Relaxed surfaces of Ni2GaSi (P21)

Miller indices refer to the conventional cell with roughly a = 4.6 Å, b = 4.6 Å, c = 4.6 Å, beta = 90.3°. A slab's termination, or an adsorbate's site, needn't be the most stable one. Unless it was free, the lattice is the bulk crystal's, which may come from another functional.

A (100) slab (4 Ga, 8 Ni and 4 Si atoms), relaxed in r2SCAN:
16
Lattice="4.5077 0 0 0 4.5326 0 0 0 21.7191" pbc="T T F"
Ga 1.518 1.766 6.95
Ni 0.623 4.051 7.292
Si 2.909 4.104 7.709
Ni 3.84 1.766 7.953
Ni 1.658 2.82 9.248
Si 0.725 0.53 9.338
Ga 3.872 2.813 10.103
Ni 2.883 0.549 10.16
Ga 1.619 2.018 11.616
Ni 0.629 4.283 11.559
Si 2.979 4.302 12.382
Ni 3.912 2.011 12.471
Ni 1.586 3.065 13.766
Si 0.655 0.727 14.01
Ni 2.877 0.781 14.428
Ga 3.772 3.065 14.769

A (100) slab with H added as an adsorbate (8 Ga, 1 H, 16 Ni and 8 Si atoms), relaxed in r2SCAN with the first 16 atoms held:
33
Lattice="4.5077 4.5326 0 -4.5077 4.5326 0 0 0 21.7191" pbc="T T F"
Ga 1.518 1.766 5.7
Ga 1.518 6.299 5.7
Ni -3.884 4.051 6.042
Ni 0.623 4.051 6.042
Si -1.599 4.104 6.459
Si 2.909 4.104 6.459
Ni -0.668 1.766 6.703
Ni -0.668 6.299 6.703
Ni 1.658 2.82 7.998
Ni 1.658 7.353 7.998
Si -3.782 5.062 8.088
Si 0.725 5.062 8.088
Ga -0.635 2.813 8.853
Ni -1.625 5.081 8.91
Ni 2.883 5.081 8.91
Ga -0.635 7.346 8.853
Ni -3.884 4.283 10.288
Ni 0.627 4.28 10.314
Ga 1.617 2.028 10.357
Ga 1.613 6.546 10.354
Si -1.532 4.299 11.127
Ni -0.603 2.014 11.236
Si 2.972 4.319 11.167
Ni -0.599 6.532 11.225
Ni 1.573 3.038 12.535
Ni -2.938 3.073 12.478
Si 0.687 0.709 12.706
Si 0.681 5.236 12.762
Ni -1.61 5.282 13.187
Ni 2.926 5.34 13.262
Ga -0.736 7.582 13.509
Ga -0.758 3.036 13.573
H -1.233 1.599 14.616

A (100) slab with H added as an adsorbate (8 Ga, 1 H, 16 Ni and 8 Si atoms), relaxed in r2SCAN with the first 16 atoms held:
33
Lattice="4.5077 4.5326 0 -4.5077 4.5326 0 0 0 21.7191" pbc="T T F"
Ga 1.518 1.766 5.7
Ga 1.518 6.299 5.7
Ni -3.884 4.051 6.042
Ni 0.623 4.051 6.042
Si -1.599 4.104 6.459
Si 2.909 4.104 6.459
Ni -0.668 1.766 6.703
Ni -0.668 6.299 6.703
Ni 1.658 2.82 7.998
Ni 1.658 7.353 7.998
Si -3.782 5.062 8.088
Si 0.725 5.062 8.088
Ga -0.635 2.813 8.853
Ni -1.625 5.081 8.91
Ni 2.883 5.081 8.91
Ga -0.635 7.346 8.853
Ni -3.881 4.284 10.303
Ni 0.635 4.284 10.307
Ga 1.625 2.027 10.375
Ga 1.629 6.551 10.36
Si -1.517 4.306 11.134
Si 2.966 4.292 11.122
Ni -0.577 2.024 11.242
Ni -0.591 6.536 11.213
Ni -2.909 3.053 12.502
Ni 1.583 3.093 12.562
Si 0.612 0.633 12.695
Si 0.635 5.276 12.792
Ni 2.883 5.311 13.175
Ni -1.675 5.361 13.199
Ga -0.684 7.6 13.527
Ga -0.776 3.082 13.553
H 1.681 1.82 13.737

A (100) slab with H added as an adsorbate (8 Ga, 1 H, 16 Ni and 8 Si atoms), relaxed in r2SCAN with the first 16 atoms held:
33
Lattice="4.5077 4.5326 0 -4.5077 4.5326 0 0 0 21.7191" pbc="T T F"
Ga 1.518 1.766 5.7
Ga 1.518 6.299 5.7
Ni -3.884 4.051 6.042
Ni 0.623 4.051 6.042
Si -1.599 4.104 6.459
Si 2.909 4.104 6.459
Ni -0.668 1.766 6.703
Ni -0.668 6.299 6.703
Ni 1.658 2.82 7.998
Ni 1.658 7.353 7.998
Si -3.782 5.062 8.088
Si 0.725 5.062 8.088
Ga -0.635 2.813 8.853
Ni -1.625 5.081 8.91
Ni 2.883 5.081 8.91
Ga -0.635 7.346 8.853
Ni -3.884 4.285 10.299
Ni 0.625 4.291 10.285
Ga 1.623 2.023 10.376
Ga 1.624 6.555 10.358
Si -1.524 4.31 11.143
Si 2.984 4.322 11.122
Ni -0.605 6.532 11.226
Ni -0.564 2.026 11.256
Ni -2.919 3.054 12.49
Ni 1.574 3.162 12.485
Si 0.641 0.691 12.819
Si 0.636 5.299 12.801
Ni 2.884 5.335 13.193
Ni -1.677 5.386 13.228
Ga -0.77 3.095 13.546
Ga -0.729 7.612 13.523
H -2.79 5.589 14.254

A (100) slab with Cl added as an adsorbate (1 Cl, 8 Ga, 16 Ni and 8 Si atoms), relaxed in r2SCAN with the first 16 atoms held:
33
Lattice="4.5077 4.5326 0 -4.5077 4.5326 0 0 0 21.7191" pbc="T T F"
Ga 1.518 1.766 5.7
Ga 1.518 6.299 5.7
Ni -3.884 4.051 6.042
Ni 0.623 4.051 6.042
Si -1.599 4.104 6.459
Si 2.909 4.104 6.459
Ni -0.668 1.766 6.703
Ni -0.668 6.299 6.703
Ni 1.658 2.82 7.998
Ni 1.658 7.353 7.998
Si -3.782 5.062 8.088
Si 0.725 5.062 8.088
Ga -0.635 2.813 8.853
Ni -1.625 5.081 8.91
Ni 2.883 5.081 8.91
Ga -0.635 7.346 8.853
Ga 1.624 2.018 10.346
Ni -3.876 4.283 10.319
Ni 0.619 4.283 10.297
Ga 1.606 6.562 10.353
Si 2.973 4.309 11.115
Ni -0.596 1.992 11.196
Si -1.538 4.326 11.181
Ni -0.603 6.561 11.291
Ni -2.914 3.018 12.535
Ni 1.62 3.057 12.476
Si 0.696 0.705 12.737
Si 0.704 5.21 12.673
Ni 2.899 5.302 13.167
Ni -1.588 5.269 13.269
Ga -0.685 3.016 13.478
Ga -0.697 7.646 13.59
Cl -1.136 6.277 15.392

A (102) slab (10 Ga, 20 Ni and 10 Si atoms), relaxed in r2SCAN:
40
Lattice="4.5077 0 0 0 10.0356 0 0 0 22.8351" pbc="T T F"
Ga 3.873 1.798 7.05
Ga 1.672 0.132 7.068
Si 0.659 7.443 7.089
Ni 1.627 2.592 7.274
Ni 0.632 5.139 7.354
Si 2.954 4.374 7.518
Ni 2.874 6.665 7.469
Ni 3.946 9.3 7.651
Si 0.629 3.456 9.041
Ni 1.63 8.652 9.049
Ni 0.633 1.11 9.248
Ga 1.562 6.133 9.365
Ga 3.834 7.696 9.419
Ni 2.885 2.689 9.491
Si 2.971 0.376 9.551
Ni 3.824 5.205 9.714
Si 0.694 9.456 11.029
Ni 1.556 4.599 11.193
Ga 1.518 2.084 11.327
Ni 0.599 7.09 11.4
Ni 2.853 8.682 11.435
Ga 3.772 3.652 11.508
Ni 3.81 1.138 11.642
Si 2.948 6.316 11.806
Ni 1.57 0.532 13.121
Ni 0.631 3.048 13.344
Si 0.718 5.361 13.284
Ga 1.58 8.076 13.417
Ga 3.815 9.639 13.47
Ni 2.886 4.627 13.587
Si 2.882 2.281 13.794
Ni 3.884 7.12 13.786
Ni 1.692 6.472 15.184
Si 0.7 1.363 15.317
Ni 0.62 9.107 15.366
Ni 2.886 0.597 15.481
Ni 3.881 3.145 15.561
Si 2.913 8.33 15.746
Ga 1.619 3.939 15.785
Ga 3.926 5.604 15.768

A (102) slab with H added as an adsorbate (20 Ga, 1 H, 40 Ni and 20 Si atoms), relaxed in r2SCAN with the first 40 atoms held:
81
Lattice="9.0153 0 0 0 10.0356 0 0 0 22.8351" pbc="T T F"
Ga 1.672 0.132 5.818
Ga 6.18 0.132 5.818
Ga 3.873 1.798 5.8
Ga 8.381 1.798 5.8
Si 0.659 7.443 5.839
Si 5.166 7.443 5.839
Ni 1.627 2.592 6.024
Ni 6.135 2.592 6.024
Ni 0.632 5.139 6.104
Ni 5.14 5.139 6.104
Ni 2.874 6.665 6.219
Ni 7.381 6.665 6.219
Si 2.954 4.374 6.268
Si 7.461 4.374 6.268
Ni 3.946 9.3 6.401
Ni 8.454 9.3 6.401
Si 0.629 3.456 7.791
Si 5.136 3.456 7.791
Ni 1.63 8.652 7.799
Ni 6.138 8.652 7.799
Ni 0.633 1.11 7.998
Ni 5.14 1.11 7.998
Ga 1.562 6.133 8.115
Ga 6.069 6.133 8.115
Ni 2.885 2.689 8.241
Ni 7.393 2.689 8.241
Ga 3.834 7.696 8.169
Ga 8.342 7.696 8.169
Si 2.971 0.376 8.301
Si 7.479 0.376 8.301
Ni 3.824 5.205 8.464
Ni 8.332 5.205 8.464
Si 0.694 9.456 9.779
Si 5.202 9.456 9.779
Ni 1.556 4.599 9.943
Ni 6.064 4.599 9.943
Ga 1.518 2.084 10.077
Ga 6.026 2.084 10.077
Ni 0.599 7.09 10.15
Ni 5.107 7.09 10.15
Ni 2.854 8.687 10.186
Ni 7.358 8.681 10.182
Ga 3.779 3.659 10.251
Ga 8.281 3.654 10.262
Ni 3.809 1.142 10.389
Ni 8.321 1.139 10.398
Si 2.946 6.319 10.558
Si 7.454 6.316 10.555
Ni 1.567 0.536 11.885
Ni 6.085 0.526 11.854
Si 0.715 5.371 12.029
Si 5.226 5.372 12.024
Ni 0.642 3.051 12.106
Ni 5.128 3.051 12.112
Ga 1.579 8.079 12.163
Ga 6.081 8.075 12.167
Ga 3.81 9.647 12.228
Ga 8.321 9.622 12.213
Ni 7.39 4.624 12.346
Ni 2.882 4.615 12.354
Si 2.901 2.279 12.469
Si 7.396 2.277 12.539
Ni 3.875 7.117 12.544
Ni 8.385 7.119 12.534
Ni 1.692 6.497 13.939
Ni 6.179 6.471 13.931
Si 5.255 1.362 14.017
Si 0.638 1.346 14.053
Ni 0.616 9.104 14.118
Ni 5.126 9.122 14.109
Ni 7.4 0.574 14.227
Ni 2.855 0.665 14.265
Ni 3.822 3.059 14.344
Ni 8.38 3.155 14.314
Ga 6.094 3.938 14.537
Ga 1.569 4.035 14.509
Ga 3.919 5.58 14.519
Ga 8.401 5.636 14.534
Si 7.415 8.313 14.503
Si 2.911 8.366 14.49
H 2.957 2.065 15.225

A (102) slab with H added as an adsorbate (20 Ga, 1 H, 40 Ni and 20 Si atoms), relaxed in r2SCAN with the first 40 atoms held:
81
Lattice="9.0153 0 0 0 10.0356 0 0 0 22.8351" pbc="T T F"
Ga 1.672 0.132 5.818
Ga 6.18 0.132 5.818
Ga 3.873 1.798 5.8
Ga 8.381 1.798 5.8
Si 0.659 7.443 5.839
Si 5.166 7.443 5.839
Ni 1.627 2.592 6.024
Ni 6.135 2.592 6.024
Ni 0.632 5.139 6.104
Ni 5.14 5.139 6.104
Ni 2.874 6.665 6.219
Ni 7.381 6.665 6.219
Si 2.954 4.374 6.268
Si 7.461 4.374 6.268
Ni 3.946 9.3 6.401
Ni 8.454 9.3 6.401
Si 0.629 3.456 7.791
Si 5.136 3.456 7.791
Ni 1.63 8.652 7.799
Ni 6.138 8.652 7.799
Ni 0.633 1.11 7.998
Ni 5.14 1.11 7.998
Ga 1.562 6.133 8.115
Ga 6.069 6.133 8.115
Ni 2.885 2.689 8.241
Ni 7.393 2.689 8.241
Ga 3.834 7.696 8.169
Ga 8.342 7.696 8.169
Si 2.971 0.376 8.301
Si 7.479 0.376 8.301
Ni 3.824 5.205 8.464
Ni 8.332 5.205 8.464
Si 0.694 9.456 9.779
Si 5.202 9.456 9.779
Ni 1.556 4.599 9.943
Ni 6.064 4.599 9.943
Ga 1.518 2.084 10.077
Ga 6.026 2.084 10.077
Ni 0.599 7.09 10.15
Ni 5.107 7.09 10.15
Ni 2.852 8.682 10.182
Ni 7.36 8.681 10.185
Ga 3.774 3.651 10.261
Ga 8.283 3.655 10.259
Ni 3.81 1.138 10.395
Ni 8.317 1.143 10.39
Si 7.452 6.316 10.544
Si 2.948 6.316 10.557
Ni 1.57 0.535 11.865
Ni 6.073 0.525 11.865
Si 0.714 5.369 12.021
Si 5.222 5.367 12.016
Ni 0.609 3.048 12.128
Ni 5.15 3.048 12.105
Ga 1.582 8.077 12.165
Ga 6.084 8.071 12.168
Ga 3.813 9.628 12.215
Ga 8.326 9.635 12.209
Ni 2.882 4.621 12.34
Ni 7.385 4.618 12.346
Si 2.885 2.278 12.545
Si 7.404 2.27 12.518
Ni 3.883 7.11 12.543
Ni 8.382 7.132 12.501
Ni 1.691 6.468 13.926
Ni 6.206 6.453 13.938
Si 5.162 1.327 14.034
Si 0.697 1.355 14.045
Ni 0.611 9.105 14.112
Ni 5.117 9.085 14.12
Ni 2.873 0.578 14.225
Ni 7.38 0.581 14.208
Ni 3.885 3.136 14.319
Ni 8.36 3.134 14.364
Ga 1.614 3.942 14.546
Ga 6.094 3.997 14.521
Ga 3.906 5.607 14.528
Ga 8.453 5.661 14.5
Si 2.903 8.317 14.502
Si 7.417 8.32 14.493
H 7.373 3.117 15.548

A (102) slab with Cl added as an adsorbate (1 Cl, 20 Ga, 40 Ni and 20 Si atoms), relaxed in r2SCAN with the first 40 atoms held:
81
Lattice="9.0153 0 0 0 10.0356 0 0 0 22.8351" pbc="T T F"
Ga 1.672 0.132 5.818
Ga 6.18 0.132 5.818
Ga 3.873 1.798 5.8
Ga 8.381 1.798 5.8
Si 0.659 7.443 5.839
Si 5.166 7.443 5.839
Ni 1.627 2.592 6.024
Ni 6.135 2.592 6.024
Ni 0.632 5.139 6.104
Ni 5.14 5.139 6.104
Ni 2.874 6.665 6.219
Ni 7.381 6.665 6.219
Si 2.954 4.374 6.268
Si 7.461 4.374 6.268
Ni 3.946 9.3 6.401
Ni 8.454 9.3 6.401
Si 0.629 3.456 7.791
Si 5.136 3.456 7.791
Ni 1.63 8.652 7.799
Ni 6.138 8.652 7.799
Ni 0.633 1.11 7.998
Ni 5.14 1.11 7.998
Ga 1.562 6.133 8.115
Ga 6.069 6.133 8.115
Ni 2.885 2.689 8.241
Ni 7.393 2.689 8.241
Ga 3.834 7.696 8.169
Ga 8.342 7.696 8.169
Si 2.971 0.376 8.301
Si 7.479 0.376 8.301
Ni 3.824 5.205 8.464
Ni 8.332 5.205 8.464
Si 0.694 9.456 9.779
Si 5.202 9.456 9.779
Ni 1.556 4.599 9.943
Ni 6.064 4.599 9.943
Ga 1.518 2.084 10.077
Ga 6.026 2.084 10.077
Ni 0.599 7.09 10.15
Ni 5.107 7.09 10.15
Ni 2.856 8.692 10.194
Ni 7.358 8.681 10.177
Ga 3.776 3.657 10.261
Ga 8.279 3.654 10.253
Ni 3.809 1.144 10.395
Ni 8.324 1.138 10.402
Si 2.945 6.318 10.548
Si 7.451 6.317 10.551
Ni 6.086 0.524 11.845
Ni 1.572 0.542 11.911
Si 0.712 5.376 12.014
Si 5.223 5.387 12.007
Ni 0.634 3.055 12.09
Ni 5.113 3.052 12.141
Ga 1.576 8.075 12.162
Ga 6.076 8.079 12.163
Ga 8.32 9.609 12.206
Ga 3.805 9.664 12.247
Ni 7.385 4.622 12.338
Ni 2.883 4.618 12.37
Si 2.9 2.285 12.505
Si 7.4 2.273 12.529
Ni 3.865 7.134 12.521
Ni 8.377 7.111 12.532
Ni 1.681 6.495 13.948
Ni 6.165 6.473 13.929
Si 0.609 1.315 14.014
Si 5.28 1.358 13.966
Ni 0.595 9.068 14.115
Ni 5.13 9.116 14.112
Ni 7.405 0.558 14.224
Ni 2.835 0.642 14.303
Ni 8.386 3.144 14.309
Ni 3.85 3.083 14.399
Ga 6.114 3.967 14.519
Ga 1.528 4.069 14.451
Ga 3.918 5.634 14.514
Ga 8.378 5.638 14.535
Si 7.406 8.303 14.509
Si 2.913 8.351 14.491
Cl 2.963 2.054 16.17

A (102) slab with Cl added as an adsorbate (1 Cl, 20 Ga, 40 Ni and 20 Si atoms), relaxed in r2SCAN with the first 40 atoms held:
81
Lattice="9.0153 0 0 0 10.0356 0 0 0 22.8351" pbc="T T F"
Ga 1.672 0.132 5.818
Ga 6.18 0.132 5.818
Ga 3.873 1.798 5.8
Ga 8.381 1.798 5.8
Si 0.659 7.443 5.839
Si 5.166 7.443 5.839
Ni 1.627 2.592 6.024
Ni 6.135 2.592 6.024
Ni 0.632 5.139 6.104
Ni 5.14 5.139 6.104
Ni 2.874 6.665 6.219
Ni 7.381 6.665 6.219
Si 2.954 4.374 6.268
Si 7.461 4.374 6.268
Ni 3.946 9.3 6.401
Ni 8.454 9.3 6.401
Si 0.629 3.456 7.791
Si 5.136 3.456 7.791
Ni 1.63 8.652 7.799
Ni 6.138 8.652 7.799
Ni 0.633 1.11 7.998
Ni 5.14 1.11 7.998
Ga 1.562 6.133 8.115
Ga 6.069 6.133 8.115
Ni 2.885 2.689 8.241
Ni 7.393 2.689 8.241
Ga 3.834 7.696 8.169
Ga 8.342 7.696 8.169
Si 2.971 0.376 8.301
Si 7.479 0.376 8.301
Ni 3.824 5.205 8.464
Ni 8.332 5.205 8.464
Si 0.694 9.456 9.779
Si 5.202 9.456 9.779
Ni 1.556 4.599 9.943
Ni 6.064 4.599 9.943
Ga 1.518 2.084 10.077
Ga 6.026 2.084 10.077
Ni 0.599 7.09 10.15
Ni 5.107 7.09 10.15
Ni 2.853 8.683 10.179
Ni 7.36 8.682 10.183
Ga 3.774 3.649 10.255
Ga 8.277 3.654 10.276
Ni 3.808 1.136 10.391
Ni 8.318 1.145 10.389
Si 7.451 6.312 10.544
Si 2.95 6.316 10.553
Ni 1.577 0.53 11.858
Ni 6.082 0.525 11.862
Si 0.714 5.372 12.007
Si 5.222 5.368 12.006
Ni 5.146 3.051 12.097
Ni 0.597 3.045 12.153
Ga 1.589 8.076 12.159
Ga 6.088 8.07 12.166
Ga 3.824 9.624 12.211
Ga 8.333 9.638 12.203
Ni 2.882 4.62 12.326
Ni 7.378 4.605 12.393
Si 2.89 2.272 12.535
Ni 3.885 7.106 12.548
Ni 8.382 7.135 12.487
Si 7.388 2.275 12.575
Ni 1.682 6.477 13.925
Ni 6.206 6.453 13.942
Si 0.729 1.321 14.024
Si 5.183 1.32 14.031
Ni 0.614 9.081 14.108
Ni 5.123 9.073 14.12
Ni 2.897 0.566 14.222
Ni 7.391 0.56 14.205
Ni 3.892 3.12 14.308
Ni 8.418 3.077 14.424
Ga 1.634 3.969 14.51
Ga 3.88 5.607 14.529
Ga 8.464 5.684 14.479
Si 2.91 8.312 14.505
Si 7.42 8.314 14.493
Ga 6.04 4.062 14.57
Cl 7.34 3.212 16.403

A (102) slab with Cl added as an adsorbate (1 Cl, 20 Ga, 40 Ni and 20 Si atoms), relaxed in r2SCAN with the first 40 atoms held:
81
Lattice="9.0153 0 0 0 10.0356 0 0 0 22.8351" pbc="T T F"
Ga 1.672 0.132 5.818
Ga 6.18 0.132 5.818
Ga 3.873 1.798 5.8
Ga 8.381 1.798 5.8
Si 0.659 7.443 5.839
Si 5.166 7.443 5.839
Ni 1.627 2.592 6.024
Ni 6.135 2.592 6.024
Ni 0.632 5.139 6.104
Ni 5.14 5.139 6.104
Ni 2.874 6.665 6.219
Ni 7.381 6.665 6.219
Si 2.954 4.374 6.268
Si 7.461 4.374 6.268
Ni 3.946 9.3 6.401
Ni 8.454 9.3 6.401
Si 0.629 3.456 7.791
Si 5.136 3.456 7.791
Ni 1.63 8.652 7.799
Ni 6.138 8.652 7.799
Ni 0.633 1.11 7.998
Ni 5.14 1.11 7.998
Ga 1.562 6.133 8.115
Ga 6.069 6.133 8.115
Ni 2.885 2.689 8.241
Ni 7.393 2.689 8.241
Ga 3.834 7.696 8.169
Ga 8.342 7.696 8.169
Si 2.971 0.376 8.301
Si 7.479 0.376 8.301
Ni 3.824 5.205 8.464
Ni 8.332 5.205 8.464
Si 0.694 9.456 9.779
Si 5.202 9.456 9.779
Ni 1.556 4.599 9.943
Ni 6.064 4.599 9.943
Ga 1.518 2.084 10.077
Ga 6.026 2.084 10.077
Ni 0.599 7.09 10.15
Ni 5.107 7.09 10.15
Ni 2.855 8.679 10.191
Ni 7.37 8.676 10.197
Ga 3.772 3.652 10.259
Ga 8.279 3.651 10.258
Ni 3.81 1.135 10.395
Ni 8.319 1.136 10.393
Si 2.949 6.315 10.555
Si 7.461 6.316 10.584
Ni 1.571 0.528 11.861
Ni 6.074 0.526 11.864
Si 0.718 5.366 12.015
Si 5.219 5.354 12.022
Ni 0.628 3.047 12.096
Ni 5.134 3.046 12.095
Ga 1.578 8.074 12.173
Ga 6.094 8.088 12.169
Ga 3.813 9.636 12.232
Ga 8.321 9.639 12.233
Ni 2.884 4.615 12.337
Ni 7.388 4.622 12.329
Si 2.88 2.271 12.546
Si 7.387 2.274 12.539
Ni 3.888 7.117 12.52
Ni 8.396 7.113 12.619
Ni 1.698 6.449 13.916
Ni 6.194 6.5 13.904
Si 0.686 1.338 14.081
Si 5.208 1.338 14.06
Ni 0.615 9.103 14.108
Ni 5.137 9.083 14.126
Ni 2.875 0.586 14.233
Ni 7.389 0.58 14.221
Ni 3.883 3.13 14.312
Ni 8.378 3.122 14.318
Ga 1.622 3.913 14.53
Ga 6.117 3.955 14.519
Ga 8.443 5.538 14.484
Ga 3.928 5.609 14.507
Si 2.921 8.31 14.506
Si 7.389 8.344 14.742
Cl 7.818 7.912 16.777
